Relaxed structures from a DFT study of the asymmetric 113° grain boundary (-1 0 2)/(0 2 -1) in MnP-type NiSi

They can include metastable forms and reference structures, such as a clean host or a free molecule. Learned potentials proposed many of the starting structures, and made any amorphous part.

A form of the boundary (158 Ni and 158 Si atoms), relaxed in r2SCAN:
316
Lattice="10.128 0 0.0057 0 11.6349 0.0097 -1.467 -2.7604 32.2209" pbc="T T T"
Ni 4.196 3.03 0.34
Ni 7.646 3.038 0.349
Ni 0.818 3.046 0.367
Si 0.833 5.244 0.847
Ni 4.198 0.469 0.935
Ni 7.651 0.469 0.949
Si 4.212 5.23 0.878
Si 7.625 5.245 0.867
Ni 0.808 0.485 0.979
Si 4.202 8.368 1.147
Si 9.302 10.395 1.145
Si 0.83 8.356 1.246
Si 7.628 8.356 1.199
Si 2.472 10.424 1.176
Si 5.942 10.432 1.187
Si 5.926 1.887 1.542
Ni 2.516 6.668 1.477
Ni 5.917 6.681 1.471
Ni 9.299 6.675 1.525
Si 2.512 1.9 1.614
Si 9.285 1.938 1.684
Ni 5.944 4.098 2.123
Ni 2.501 4.097 2.159
Ni 9.295 4.143 2.222
Ni 4.191 10.197 2.649
Ni 7.66 10.175 2.712
Ni 0.79 10.185 2.753
Ni 4.192 7.584 3.244
Si 4.183 0.742 3.288
Si 7.659 0.723 3.311
Si 0.807 0.772 3.328
Ni 7.638 7.623 3.339
Ni 0.831 7.604 3.391
Si 2.575 5.915 3.624
Si 5.886 5.928 3.594
Si 4.238 3.846 3.678
Si 9.289 5.95 3.731
Si 0.845 3.865 3.806
Si 7.596 3.893 3.804
Si 5.856 9.074 3.795
Ni 5.932 2.187 3.85
Si 2.532 9.086 3.899
Ni 2.526 2.183 3.979
Ni 9.26 2.198 4.047
Si 9.311 9.045 4.093
Ni 5.909 -0.349 4.419
Ni 2.439 -0.329 4.546
Ni 9.364 -0.399 4.684
Ni 4.274 5.643 5.223
Ni 7.457 5.785 5.246
Ni 0.971 5.74 5.261
Si 7.399 8.112 5.531
Si 4.214 7.832 5.56
Si 0.945 8 5.728
Ni 4.332 3.14 5.823
Si 6.047 1.511 5.932
Ni 0.675 3.234 5.984
Ni 7.753 3.252 6.016
Ni 2.708 9.419 6.137
Ni 5.686 9.402 6.083
Si 7.517 10.856 6.05
Si 4.236 11.107 6.109
Si 9.199 1.392 6.239
Si 2.615 1.479 6.165
Si 9.249 5.002 6.343
Si 2.588 4.487 6.417
Si 0.882 10.925 6.382
Ni 9.273 9.21 6.541
Si 5.98 4.636 6.793
Ni 2.588 6.896 6.905
Ni 5.893 6.924 6.944
Si 8.253 7.074 7.412
Ni 4.607 1.146 7.573
Ni 0.875 1.313 7.623
Ni 7.284 0.909 7.654
Ni 2.618 -0.467 7.97
Si 0.985 5.591 7.956
Si 4.189 3.375 8.113
Si 3.002 8.92 8.291
Si 5.683 8.881 8.302
Si 8.042 10.456 8.335
Ni 9.481 3.99 8.376
Ni 6.969 3.193 8.527
Ni 1.896 3.58 8.597
Si 0.017 8.692 8.654
Si 8.937 1.8 8.86
Ni 4.25 7.121 8.928
Si 2.933 1.524 9.05
Ni 5.391 5.019 9.109
Ni 9.418 6.513 9.311
Ni 6.913 7.148 9.274
Ni 1.73 7.277 9.279
Si 5.91 0.159 9.358
Si 0.815 0.109 9.538
Si 7.769 4.958 9.698
Si 2.981 5.283 9.687
Ni 4.25 10.284 9.893
Ni 1.702 9.689 10.135
Ni 6.826 9.669 10.115
Ni 9.353 10.262 10.156
Si 0.2 3.266 10.345
Si 5.344 3.15 10.381
Si 8.482 8.152 10.642
Ni 6.988 1.72 10.749
Si 3.393 8.22 10.702
Ni 4.367 1.141 10.971
Ni 9.47 1.134 11.036
Ni 1.834 1.82 10.971
Si 5.874 6.424 11.09
Si 0.87 6.407 11.158
Si 2.72 -0.351 11.406
Si 7.752 -0.327 11.435
Ni 4.337 4.891 11.6
Ni 9.337 4.946 11.57
Ni 1.817 4.325 11.66
Ni 6.85 4.279 11.762
Si 5.24 9.579 11.876
Si 0.184 9.487 12.02
Si 3.485 2.841 12.212
Si 8.499 2.834 12.212
Ni 1.846 8.063 12.44
Ni 6.884 8.078 12.369
Ni 4.381 7.429 12.594
Ni 9.43 7.401 12.631
Si 5.977 1.044 12.722
Si 0.883 0.979 12.821
Si 2.734 5.938 12.997
Si 7.743 5.966 13.011
Ni 4.304 -0.415 13.207
Ni 9.334 -0.445 13.228
Ni 1.774 -1.089 13.411
Ni 6.809 -1.066 13.406
Si 0.201 4.196 13.51
Si 5.269 4.181 13.562
Si 3.459 9.115 13.839
Si 8.465 9.092 13.85
Ni 1.854 2.716 13.953
Ni 6.924 2.72 14.011
Ni 4.395 2.075 14.194
Ni 9.439 2.084 14.189
Si 0.898 7.307 14.385
Si 5.962 7.337 14.358
Si 2.726 0.615 14.64
Si 7.765 0.627 14.641
Ni 4.3 5.868 14.815
Ni 9.351 5.857 14.804
Ni 1.768 5.207 14.975
Ni 6.828 5.227 15
Si 0.182 -1.17 15.18
Si 5.244 -1.159 15.179
Si 3.432 3.755 15.433
Si 8.496 3.765 15.45
Ni 1.85 9.006 15.611
Ni 6.906 9.013 15.619
Ni -0.693 8.359 15.817
Ni 4.378 8.365 15.81
Si 0.911 2.003 15.952
Si 5.969 2.009 15.982
Si 2.711 6.893 16.242
Si 7.768 6.898 16.272
Ni 4.301 0.536 16.414
Ni 9.372 0.542 16.407
Ni 1.773 -0.112 16.605
Ni 6.829 -0.105 16.613
Si 0.183 5.136 16.774
Si 5.247 5.146 16.791
Si 3.435 10.06 17.045
Si 8.497 10.071 17.044
Ni 1.851 3.675 17.224
Ni 6.911 3.695 17.249
Ni -0.672 3.044 17.42
Ni 4.379 3.033 17.409
Si 0.914 8.274 17.582
Si 5.953 8.286 17.584
Si 7.782 1.594 17.839
Si 2.717 1.564 17.866
Ni -0.76 6.817 18.035
Ni 4.284 6.826 18.03
Ni 1.756 6.181 18.213
Ni 6.825 6.185 18.271
Si 0.214 -0.191 18.374
Si 5.22 -0.214 18.385
Si 3.41 4.72 18.662
Si 8.478 4.705 18.714
Ni 1.871 9.967 18.818
Ni 6.906 9.99 18.813
Ni -0.655 9.346 18.996
Ni 4.375 9.316 19.017
Si 0.936 2.936 19.213
Si 5.945 2.963 19.227
Si 7.797 7.923 19.403
Si 2.702 7.857 19.502
Ni -0.75 1.5 19.593
Ni 4.298 1.472 19.63
Ni 6.833 0.838 19.784
Ni 1.795 0.824 19.855
Si 0.18 6.068 20.012
Si 5.195 6.06 20.012
Si 8.496 -0.586 20.204
Si 3.439 -0.678 20.348
Ni 1.83 4.622 20.462
Ni 4.342 4.01 20.623
Ni 6.862 4.577 20.564
Ni -0.658 3.955 20.654
Si 0.927 9.228 20.789
Si 5.959 9.252 20.818
Si 2.806 2.477 21.134
Si 7.809 2.494 21.066
Ni -0.79 7.768 21.188
Ni 6.845 7.082 21.253
Ni 4.312 7.76 21.253
Si 5.286 0.681 21.522
Ni 1.691 7.181 21.475
Si 0.197 0.749 21.582
Si 3.335 5.751 21.843
Si 8.479 5.636 21.879
Ni -0.674 -1.361 22.068
Ni 1.853 -0.768 22.109
Ni 6.978 -0.788 22.089
Ni 4.429 -1.382 22.331
Si 5.698 3.618 22.537
Si 0.91 3.943 22.526
Si 7.864 8.793 22.686
Ni 6.949 1.624 22.945
Ni -0.739 2.388 22.913
Si 2.769 8.742 22.866
Ni 1.767 1.754 22.95
Ni 3.288 3.882 23.115
Si 5.746 7.377 23.174
Ni 4.429 1.781 23.296
Si -0.257 7.102 23.364
Si 8.662 0.209 23.57
Ni 6.783 5.321 23.627
Ni 1.71 5.708 23.697
Ni -0.802 4.911 23.848
Si 0.637 -1.555 23.889
Si 2.997 0.02 23.922
Si 5.677 -0.019 23.933
Si 4.49 5.526 24.111
Si 7.694 3.311 24.268
Ni 6.061 9.368 24.254
Ni 7.804 7.588 24.601
Ni 1.395 7.992 24.57
Ni 4.072 7.755 24.651
Si 0.426 1.828 24.812
Ni 2.786 1.978 25.28
Ni 6.091 2.006 25.319
Si 2.699 4.265 25.431
Ni -0.594 -0.309 25.683
Si 7.797 -2.024 25.842
Si 6.092 4.414 25.807
Si -0.57 3.899 25.881
Si -0.52 7.51 25.985
Si 4.443 -2.206 26.115
Ni 2.993 -0.501 26.141
Ni 5.971 -0.517 26.087
Si 6.064 7.422 26.059
Si 1.162 -1.955 26.174
Ni 0.926 5.649 26.208
Ni 8.004 5.667 26.24
Si 2.632 7.39 26.292
Ni 4.348 5.761 26.401
Si 7.734 0.902 26.496
Si 1.28 0.789 26.693
Si 4.465 1.069 26.664
Ni 1.222 3.116 26.978
Ni 7.708 3.161 26.963
Ni 4.405 3.258 27.001
Ni -0.685 -2.335 27.53
Ni 6.241 9.23 27.678
Ni 2.77 9.25 27.805
Si -0.632 -0.144 28.131
Ni -0.581 6.703 28.177
Ni 6.153 6.718 28.245
Si 6.147 -0.185 28.325
Si 2.823 -0.172 28.429
Si 1.083 5.008 28.42
Si 7.834 5.036 28.418
Ni 2.747 6.714 28.374
Si -0.61 2.951 28.493
Si 4.442 5.055 28.546
Si 2.793 2.974 28.63
Si 6.104 2.986 28.6
Ni 7.848 1.297 28.833
Ni 1.041 1.278 28.885
Si 7.872 8.129 28.896
Si 1.021 8.178 28.913
Si 4.496 8.159 28.936
Ni 4.487 1.318 28.98
Ni 1.019 -1.274 29.512
Ni 7.889 -1.284 29.471
Ni 4.489 -1.296 29.575
Ni -0.616 4.758 30.002
Ni 2.735 4.803 30.1
Ni 6.178 4.804 30.065
Si -0.606 6.963 30.54
Si 6.167 7.001 30.61
Ni -0.62 2.226 30.699
Ni 6.163 2.233 30.747
Si 2.753 7.014 30.682
Ni 2.762 2.221 30.753
Si 2.738 -1.531 31.037
Si 6.207 -1.523 31.048
Si 1.051 0.545 31.025
Si 7.849 0.545 30.978
Si -0.622 -1.493 31.079
Si 4.477 0.533 31.077
Ni 7.871 8.416 31.245
Si 4.467 3.672 31.346
Ni 1.028 8.433 31.275
Ni 4.481 8.433 31.289
Si 1.055 3.656 31.357
Si 7.846 3.657 31.377
Ni 1.033 5.863 31.875
Ni 4.483 5.871 31.884
Ni 7.861 5.855 31.857

A form of the boundary (150 Ni and 150 Si atoms), relaxed in r2SCAN:
300
Lattice="10.128 0 0.0004 0 11.6349 -0.012 -3.2298 2.8258 30.5823" pbc="T T T"
Ni 0.855 8.861 0.313
Ni 4.245 8.865 0.336
Ni 7.562 8.861 0.333
Si 4.24 11.061 0.839
Ni 0.849 6.269 0.909
Ni 4.241 6.296 0.95
Si 0.853 11.067 0.863
Si 7.57 11.058 0.856
Ni 7.571 6.301 0.952
Si 0.855 2.529 1.206
Si 7.568 2.537 1.234
Si 2.557 4.598 1.183
Si 5.899 4.591 1.18
Si 9.269 4.591 1.204
Si 4.238 2.541 1.261
Ni 5.904 0.841 1.534
Ni 2.56 0.869 1.498
Ni 9.262 0.861 1.484
Si 9.286 7.719 1.548
Si 2.534 7.729 1.553
Si 5.907 7.737 1.642
Ni 2.557 9.948 2.106
Ni 9.267 9.933 2.096
Ni 5.908 9.933 2.214
Ni 0.861 4.337 2.704
Ni 4.233 4.369 2.741
Ni 7.571 4.37 2.724
Si 0.874 6.522 3.234
Ni 0.84 1.812 3.346
Si 4.22 6.602 3.29
Si 7.57 6.578 3.317
Ni 4.275 1.781 3.411
Ni 7.541 1.772 3.376
Si 0.843 9.77 3.61
Si 2.547 11.772 3.645
Si 9.276 11.763 3.617
Si 4.174 9.681 3.732
Si 7.654 9.65 3.733
Si 5.909 11.724 3.74
Ni 2.477 8.017 3.867
Ni 9.351 7.999 3.852
Si 2.567 3.217 3.962
Si 9.238 3.213 3.964
Ni 5.903 8.013 4.027
Si 5.909 3.28 4.069
Ni 9.296 5.426 4.432
Ni 2.591 5.438 4.496
Ni 5.822 5.479 4.602
Ni 0.831 11.581 5.176
Ni 4.164 11.5 5.321
Ni 7.684 11.473 5.281
Si 7.533 2.053 5.704
Si 0.794 2.192 5.68
Ni 0.81 9.023 5.684
Si 4.286 2.128 5.765
Ni 4.031 8.902 5.832
Ni 7.837 8.92 5.869
Si 0.794 4.977 6.015
Si 7.618 5.398 5.966
Si -0.583 7.23 5.976
Si 2.269 7.249 5.993
Ni 2.578 3.57 6.239
Si 4.205 5.219 6.241
Si 5.922 10.243 6.175
Ni 9.064 3.574 6.305
Si 5.884 7.578 6.289
Ni 5.96 3.578 6.475
Si 2.408 10.376 6.558
Si -0.65 10.434 6.699
Ni 2.501 1.04 6.895
Ni 9.357 1.084 6.958
Ni 0.762 6.514 7.717
Ni 8.207 6.888 7.675
Ni 3.714 7.021 7.672
Si 7.501 11.66 7.688
Ni 5.945 5.934 7.776
Si 4.326 11.518 7.843
Si 2.464 5.094 8.079
Si 7.73 4.564 8.18
Si 1.976 2.765 8.295
Ni 0.946 9.907 8.267
Si -0.407 2.918 8.421
Ni 3.539 9.439 8.486
Ni 8.437 9.394 8.51
Ni 6.007 10.079 8.464
Si 5.237 2.83 8.577
Si 6.726 7.89 9
Si 1.888 7.979 8.984
Ni 0.881 0.868 9.258
Ni 3.484 1.439 9.27
Ni 8.399 1.373 9.342
Si -0.721 6.026 9.449
Ni 5.937 12.428 9.357
Si 4.42 5.985 9.556
Ni 0.965 4.475 9.829
Si 2.478 10.982 9.76
Ni 3.478 3.898 10.001
Ni 6.053 4.515 9.967
Si 7.636 10.922 9.985
Ni 8.563 3.908 10.177
Si -0.054 9.231 10.196
Si 5.03 9.179 10.31
Si 6.86 2.447 10.622
Si 1.838 2.371 10.722
Ni 3.405 7.681 10.722
Ni 8.453 7.706 10.702
Ni 0.873 7.082 10.898
Ni 5.936 7.06 11.009
Si -0.622 12.29 11.113
Si 4.366 12.274 11.171
Si 2.499 5.547 11.328
Si 7.613 5.605 11.391
Ni 0.97 10.815 11.602
Ni 6.015 10.817 11.612
Ni 3.467 10.178 11.764
Si 0.034 3.808 11.879
Si 5.052 3.809 11.897
Ni 8.594 10.154 11.861
Si 1.811 8.709 12.18
Si 6.899 8.726 12.228
Ni 3.416 2.342 12.402
Ni 8.484 2.335 12.37
Ni 5.94 1.695 12.602
Ni 0.876 1.691 12.654
Si 4.325 6.949 12.719
Si -0.698 6.977 12.682
Si 2.543 11.849 13.039
Si 7.614 11.876 13.031
Ni 0.961 5.498 13.159
Ni 6.016 5.496 13.162
Ni 3.484 4.856 13.344
Ni 8.571 4.858 13.348
Si 0.038 10.082 13.58
Si 5.061 10.08 13.563
Si 1.818 3.42 13.816
Si 6.899 3.407 13.795
Ni 3.393 8.626 13.99
Ni 8.48 8.625 14.006
Ni 0.877 7.978 14.168
Ni 5.932 7.97 14.171
Si -0.723 1.602 14.361
Si 4.354 1.588 14.362
Si 2.541 6.523 14.625
Si 7.611 6.528 14.613
Ni 0.955 11.775 14.831
Ni 6.025 11.769 14.815
Ni -1.576 11.121 14.999
Ni 3.489 11.122 15.012
Si 0.015 4.781 15.145
Si 5.078 4.775 15.132
Si 6.885 9.648 15.441
Si 1.822 9.655 15.454
Ni 3.411 3.307 15.573
Ni 8.475 3.308 15.586
Ni 0.875 2.66 15.771
Ni 5.945 2.654 15.755
Si -0.711 7.901 15.972
Si 4.358 7.907 15.96
Si 2.545 12.841 16.223
Si 7.622 12.827 16.224
Ni 0.967 6.459 16.414
Ni 6.023 6.451 16.418
Ni -1.581 5.805 16.58
Ni 3.506 5.803 16.596
Si 0.001 11.022 16.791
Si 5.082 11.009 16.769
Si 1.839 4.349 17.023
Si 6.861 4.347 17.005
Ni -1.671 9.571 17.237
Ni 3.415 9.573 17.241
Ni 0.883 8.933 17.423
Ni 5.938 8.931 17.426
Si 4.356 2.58 17.547
Si -0.714 2.553 17.554
Si 2.574 7.48 17.866
Si 7.598 7.452 17.904
Ni 6.023 12.738 17.931
Ni 0.959 12.734 17.983
Ni -1.584 12.094 18.215
Ni 3.484 12.087 18.183
Si 0 5.703 18.357
Si 5.088 5.72 18.406
Ni -1.695 4.276 18.724
Si 1.847 10.62 18.688
Si 6.865 10.621 18.706
Ni 3.432 4.252 18.822
Ni 0.885 3.612 18.973
Ni 5.929 3.614 18.984
Si -0.714 8.824 19.194
Si 4.401 8.883 19.258
Si 2.533 2.155 19.414
Si 7.522 2.139 19.472
Ni 0.964 7.369 19.576
Ni 6.027 7.348 19.687
Ni -1.554 6.724 19.883
Ni 3.495 6.748 19.863
Si 5.062 12.059 19.863
Si 0.039 11.983 19.964
Si 1.87 5.25 20.275
Si 6.954 5.198 20.39
Ni -1.663 10.522 20.408
Si -0.737 3.507 20.601
Ni 0.846 9.914 20.619
Ni 3.422 10.531 20.584
Si 4.421 3.447 20.826
Ni 5.934 9.954 20.756
Si 2.479 8.444 21.03
Si 7.62 8.403 21.136
Ni 0.963 2.001 21.229
Ni -1.499 13.057 21.243
Ni 3.415 12.99 21.315
Ni 6.019 13.561 21.327
Si 5.012 6.45 21.601
Si 0.173 6.539 21.585
Si 1.663 11.599 22.009
Ni 0.893 4.351 22.122
Ni -1.537 5.036 22.076
Ni 3.361 4.99 22.099
Si 7.306 11.511 22.165
Ni 5.953 4.522 22.318
Si 4.924 11.664 22.29
Si -0.83 9.865 22.406
Si 4.436 9.336 22.507
Si 2.574 2.911 22.742
Ni 0.954 8.495 22.81
Si -0.601 2.769 22.897
Ni 3.185 7.408 22.914
Ni -1.308 7.542 22.911
Ni 6.137 7.916 22.868
Ni -2.457 13.346 23.627
Ni 4.398 13.39 23.69
Si 7.549 3.995 23.886
Si 4.492 4.053 24.028
Ni 0.94 10.851 24.11
Si 1.015 6.851 24.297
Si 2.695 9.21 24.344
Ni -2.165 10.855 24.28
Ni 4.321 10.859 24.347
Si 0.977 4.187 24.411
Si 4.631 7.18 24.592
Si 7.483 7.199 24.609
Si -0.718 9.031 24.62
Si 6.106 9.452 24.57
Ni -0.937 5.51 24.716
Ni 2.869 5.527 24.753
Si 2.613 12.301 24.82
Ni 6.089 5.406 24.901
Si 6.106 12.237 24.905
Si -0.633 12.376 24.882
Ni 2.735 2.929 25.265
Ni -0.785 2.957 25.304
Ni 6.069 2.849 25.41
Ni 1.078 8.95 25.984
Ni 4.308 8.991 26.089
Ni -2.396 9.003 26.153
Si 0.99 11.149 26.516
Ni 0.997 6.416 26.559
Si -2.338 11.216 26.621
Si 4.332 11.212 26.623
Ni -2.451 6.43 26.733
Ni 4.422 6.412 26.719
Si 0.991 2.705 26.845
Si 4.353 2.657 26.94
Si 2.726 4.748 26.853
Si -0.755 4.779 26.852
Si -2.377 2.667 26.969
Si 6.056 4.659 26.976
Ni 2.625 12.648 27.174
Ni 6.059 12.617 27.239
Ni -0.641 12.658 27.209
Si 2.68 7.827 27.296
Si -0.67 7.851 27.268
Si 6.026 7.907 27.351
Ni 2.667 10.06 27.845
Ni -0.671 10.06 27.861
Ni 6.039 10.092 27.881
Ni 0.992 4.496 28.371
Ni -2.368 4.496 28.49
Ni 4.342 4.482 28.48
Si 0.993 6.692 28.944
Si -2.387 6.71 29.038
Si 4.366 6.701 29.033
Ni -2.362 13.568 29.102
Ni 0.996 13.588 29.052
Ni 4.34 13.56 29.087
Si 2.662 11.888 29.324
Si -2.369 9.838 29.381
Si 1 9.838 29.406
Si 4.342 9.831 29.403
Si -0.669 11.892 29.351
Si 6.045 11.901 29.379
Ni -0.671 8.129 29.633
Ni 2.659 8.134 29.635
Si -0.671 3.372 29.73
Si 2.66 3.368 29.747
Si 6.047 3.362 29.723
Ni 6.05 8.16 29.676
Ni 2.654 5.565 30.249
Ni -0.662 5.568 30.252
Ni 6.045 5.568 30.273

A form of the boundary (158 Ni and 158 Si atoms), relaxed in r2SCAN:
316
Lattice="10.128 0 -0.0016 0 11.6349 0.0094 -1.4663 -2.8031 32.1883" pbc="T T T"
Ni 4.186 3.03 0.345
Ni 7.655 3.039 0.348
Ni 0.818 3.049 0.37
Si 0.831 5.246 0.842
Ni 4.193 0.468 0.938
Ni 7.657 0.471 0.945
Si 4.208 5.231 0.879
Si 7.63 5.244 0.869
Ni 0.807 0.483 0.98
Si 4.204 8.37 1.126
Si 9.299 10.391 1.137
Si 7.632 8.35 1.204
Si 0.826 8.354 1.249
Si 2.464 10.423 1.183
Si 5.954 10.434 1.183
Si 5.928 1.885 1.536
Ni 2.513 6.668 1.474
Ni 5.92 6.679 1.47
Ni 9.301 6.671 1.536
Si 2.507 1.9 1.626
Si 9.288 1.943 1.688
Ni 5.947 4.098 2.112
Ni 2.488 4.099 2.158
Ni 9.303 4.149 2.24
Ni 4.199 10.198 2.633
Ni 7.672 10.17 2.713
Ni 0.771 10.185 2.753
Ni 4.189 7.587 3.217
Si 4.173 0.738 3.297
Si 7.667 0.725 3.305
Si 0.807 0.773 3.33
Ni 7.636 7.612 3.348
Ni 0.834 7.596 3.395
Si 2.571 5.915 3.625
Si 5.878 5.924 3.593
Si 4.233 3.847 3.653
Ni 5.938 2.183 3.834
Si 0.856 3.871 3.827
Si 7.587 3.896 3.801
Si 9.3 5.951 3.761
Si 5.862 9.071 3.778
Si 2.527 9.102 3.876
Ni 2.519 2.174 3.99
Ni 9.265 2.208 4.052
Si 9.313 9.031 4.108
Ni 5.912 -0.347 4.402
Ni 2.424 -0.319 4.565
Ni 9.365 -0.403 4.683
Ni 4.259 5.637 5.216
Ni 1.026 5.723 5.327
Ni 7.42 5.773 5.276
Si 4.219 7.852 5.494
Si 7.397 8.105 5.54
Ni 4.352 3.098 5.737
Si 0.965 7.995 5.729
Si 6.029 1.498 5.921
Ni 0.711 3.229 6
Ni 7.708 3.246 6.004
Si 7.517 10.852 6.048
Si 4.234 -0.507 6.085
Ni 2.713 9.433 6.114
Ni 5.686 9.413 6.055
Si 9.179 1.404 6.226
Si 2.645 1.574 6.244
Si 9.235 4.986 6.309
Si 0.863 10.92 6.382
Si 2.712 4.43 6.568
Ni 9.283 9.199 6.553
Si 5.875 4.56 6.859
Ni 2.687 6.92 6.921
Ni 5.825 6.906 6.967
Si 8.216 7.052 7.428
Ni 7.283 0.912 7.64
Ni 4.66 1.092 7.596
Ni 0.822 1.316 7.619
Ni 2.587 -0.397 7.924
Si 0.966 5.58 7.876
Ni 4.189 3.481 8.173
Si 3.004 9.022 8.268
Si 5.675 9.011 8.265
Si 8.094 10.473 8.332
Ni 9.407 3.995 8.354
Ni 6.879 3.207 8.514
Ni 1.719 3.508 8.572
Si 0.047 8.651 8.66
Si 4.26 6.969 8.755
Si 8.895 1.807 8.857
Si 2.99 1.651 8.983
Ni 1.84 7.184 9.242
Ni 5.477 5.183 9.254
Ni 9.433 6.508 9.299
Ni 6.872 7.216 9.28
Si 5.933 0.136 9.357
Si 0.83 0.094 9.517
Si 3 4.99 9.678
Si 7.773 4.979 9.673
Ni 4.241 10.31 9.878
Ni 1.717 9.643 10.097
Ni 6.829 9.66 10.098
Si 5.208 3.107 10.206
Ni 9.371 10.249 10.16
Si 0.162 3.25 10.334
Si 8.488 8.145 10.629
Ni 6.933 1.732 10.724
Si 3.43 8.201 10.694
Ni 4.345 1.106 10.93
Ni 1.811 1.789 10.905
Ni 9.45 1.122 11.015
Si 0.897 6.38 11.126
Si 5.893 6.392 11.181
Si 2.695 -0.367 11.387
Si 7.733 -0.321 11.406
Ni 9.327 4.939 11.549
Ni 4.306 4.842 11.62
Ni 6.804 4.244 11.678
Ni 1.787 4.282 11.686
Si 5.239 9.564 11.857
Si 0.196 9.456 12.011
Si 3.468 2.794 12.2
Si 8.465 2.823 12.182
Ni 1.85 8.034 12.43
Ni 6.885 8.066 12.367
Ni 4.369 7.408 12.599
Ni 9.427 7.375 12.606
Si 5.95 1.031 12.695
Si 0.876 0.972 12.788
Si 2.722 5.913 12.99
Si 7.73 5.918 12.982
Ni 9.328 -0.465 13.19
Ni 4.291 -0.438 13.188
Ni 1.763 -1.098 13.4
Ni 6.802 -1.082 13.382
Si 0.184 4.164 13.492
Si 5.261 4.148 13.552
Si 3.45 9.102 13.824
Si 8.463 9.075 13.828
Ni 1.842 2.694 13.951
Ni 6.908 2.694 13.989
Ni 4.384 2.043 14.184
Ni 9.423 2.061 14.157
Si 0.889 7.285 14.369
Si 5.958 7.312 14.351
Si 2.713 0.598 14.626
Si 7.759 0.598 14.621
Ni 4.292 5.842 14.797
Ni 9.341 5.829 14.775
Ni 1.751 5.184 14.967
Ni 6.823 5.204 14.985
Si 0.164 -1.187 15.158
Si 5.232 -1.178 15.159
Si 3.421 3.732 15.419
Si 8.487 3.736 15.43
Ni 1.837 8.989 15.595
Ni 6.898 8.996 15.604
Ni -0.701 8.339 15.795
Ni 4.37 8.343 15.792
Si 0.888 1.983 15.937
Si 5.958 1.983 15.967
Si 2.699 6.875 16.224
Si 7.769 6.875 16.254
Ni 4.286 0.515 16.398
Ni 9.358 0.519 16.395
Ni 1.758 -0.138 16.586
Ni 6.82 -0.131 16.596
Si 0.17 5.122 16.76
Si 5.236 5.125 16.772
Si 3.425 10.036 17.032
Si 8.493 10.045 17.033
Ni 1.833 3.654 17.206
Ni 6.906 3.674 17.223
Ni -0.685 3.029 17.416
Ni 4.365 3.016 17.393
Si 0.897 8.26 17.57
Si 5.944 8.26 17.564
Si 2.698 1.546 17.839
Si 7.768 1.573 17.821
Ni -0.766 6.797 18.033
Ni 4.273 6.815 18.006
Ni 1.749 6.164 18.201
Ni 6.815 6.164 18.239
Si 0.193 -0.217 18.362
Si 5.207 -0.244 18.366
Si 3.396 4.71 18.638
Si 8.473 4.693 18.698
Ni 1.854 9.94 18.808
Ni 6.893 9.956 18.79
Ni -0.671 9.323 19.001
Ni 4.366 9.296 19.003
Si 0.926 2.939 19.208
Si 5.935 2.945 19.201
Si 7.78 7.886 19.402
Si 2.707 7.826 19.495
Ni 4.288 1.449 19.592
Ni -0.77 1.483 19.584
Ni 1.772 0.791 19.823
Ni 6.807 0.824 19.76
Si 0.192 6.035 20.008
Si 5.189 6.064 19.99
Si 8.461 -0.598 20.179
Si 3.417 -0.706 20.333
Ni 1.853 4.614 20.512
Ni 6.869 4.576 20.505
Ni -0.67 3.918 20.642
Ni 4.351 4.016 20.57
Si 0.924 9.179 20.784
Si 5.962 9.225 20.804
Si 2.764 2.465 21.009
Si 7.759 2.478 21.064
Ni -0.793 7.736 21.176
Ni 6.846 7.069 21.285
Ni 4.312 7.751 21.26
Si 5.226 0.656 21.496
Ni 1.724 7.126 21.466
Si 0.169 0.712 21.561
Si 8.495 5.608 21.856
Ni -0.715 -1.392 22.03
Si 3.449 5.751 21.985
Ni 1.828 -0.802 22.092
Ni 6.94 -0.785 22.093
Ni 4.415 -1.452 22.312
Si 0.884 3.879 22.518
Si 5.656 3.868 22.512
Si 7.826 8.763 22.673
Si 2.723 8.722 22.833
Ni 1.785 1.642 22.911
Ni 6.817 1.674 22.948
Ni -0.777 2.35 22.892
Ni 3.18 3.675 22.936
Si 5.666 7.207 23.207
Si -0.238 7.05 23.334
Si 4.397 1.888 23.435
Si 8.609 0.206 23.531
Ni 6.938 5.35 23.619
Ni 1.778 5.65 23.677
Ni -0.751 4.863 23.837
Si 0.563 -1.615 23.858
Si 2.982 -0.153 23.925
Si 5.653 -0.164 23.922
Ni 4.468 5.377 24.017
Si 7.69 3.278 24.315
Ni 6.069 9.255 24.266
Ni 7.835 7.542 24.571
Ni 3.997 7.766 24.594
Ni 1.374 7.945 24.55
Si 0.44 1.806 24.762
Ni 2.831 1.952 25.224
Ni 5.969 1.938 25.269
Si 2.781 4.297 25.331
Ni -0.626 -0.341 25.638
Si 5.945 4.428 25.623
Si 7.793 -2.063 25.808
Si -0.579 3.872 25.882
Si 6.011 7.283 25.947
Si -0.522 7.454 25.964
Si 4.422 -2.27 26.096
Si 1.139 -1.994 26.142
Ni 2.971 -0.556 26.136
Ni 5.944 -0.575 26.076
Ni 0.949 5.612 26.186
Ni 7.945 5.629 26.19
Si 2.628 7.359 26.269
Si 7.691 0.863 26.462
Ni 4.304 5.76 26.453
Si 1.26 0.752 26.65
Si 4.438 1.005 26.696
Ni 1.236 3.085 26.914
Ni 7.63 3.134 26.863
Ni 4.398 3.221 26.974
Ni -0.708 -2.374 27.498
Ni 6.233 9.177 27.626
Ni 2.745 9.205 27.788
Si -0.657 -0.174 28.083
Ni -0.608 6.65 28.138
Ni 6.137 6.684 28.2
Si 6.13 -0.245 28.315
Si 2.795 -0.214 28.413
Si -0.643 2.907 28.43
Si 1.07 4.962 28.389
Si 7.8 4.987 28.363
Ni 2.719 6.675 28.356
Si 4.423 5.01 28.537
Si 2.778 2.934 28.597
Si 6.086 2.942 28.566
Ni 1.021 1.246 28.842
Ni 7.823 1.262 28.795
Si 0.99 8.133 28.885
Si 4.484 8.12 28.894
Si 7.85 8.085 28.86
Ni 4.467 1.271 28.973
Ni 7.885 -1.327 29.437
Ni 0.985 -1.313 29.478
Ni 4.458 -1.34 29.557
Ni -0.646 4.709 29.95
Ni 6.169 4.758 30.032
Ni 2.71 4.76 30.078
Si -0.632 6.915 30.503
Si 6.15 6.958 30.564
Ni -0.644 2.187 30.654
Ni 2.737 2.179 30.721
Ni 6.144 2.19 30.716
Si 2.729 6.973 30.654
Si 7.831 0.504 30.941
Si 2.703 -1.576 31.008
Si 6.193 -1.565 31.007
Si 1.025 0.508 30.987
Si -0.643 -1.533 31.053
Si 4.452 0.488 31.064
Ni 1 8.387 31.245
Ni 7.849 8.375 31.21
Si 1.026 3.614 31.322
Si 4.448 3.627 31.311
Si 7.825 3.611 31.348
Ni 4.463 8.389 31.253
Ni 1.001 5.819 31.842
Ni 4.47 5.827 31.845
Ni 7.839 5.809 31.82
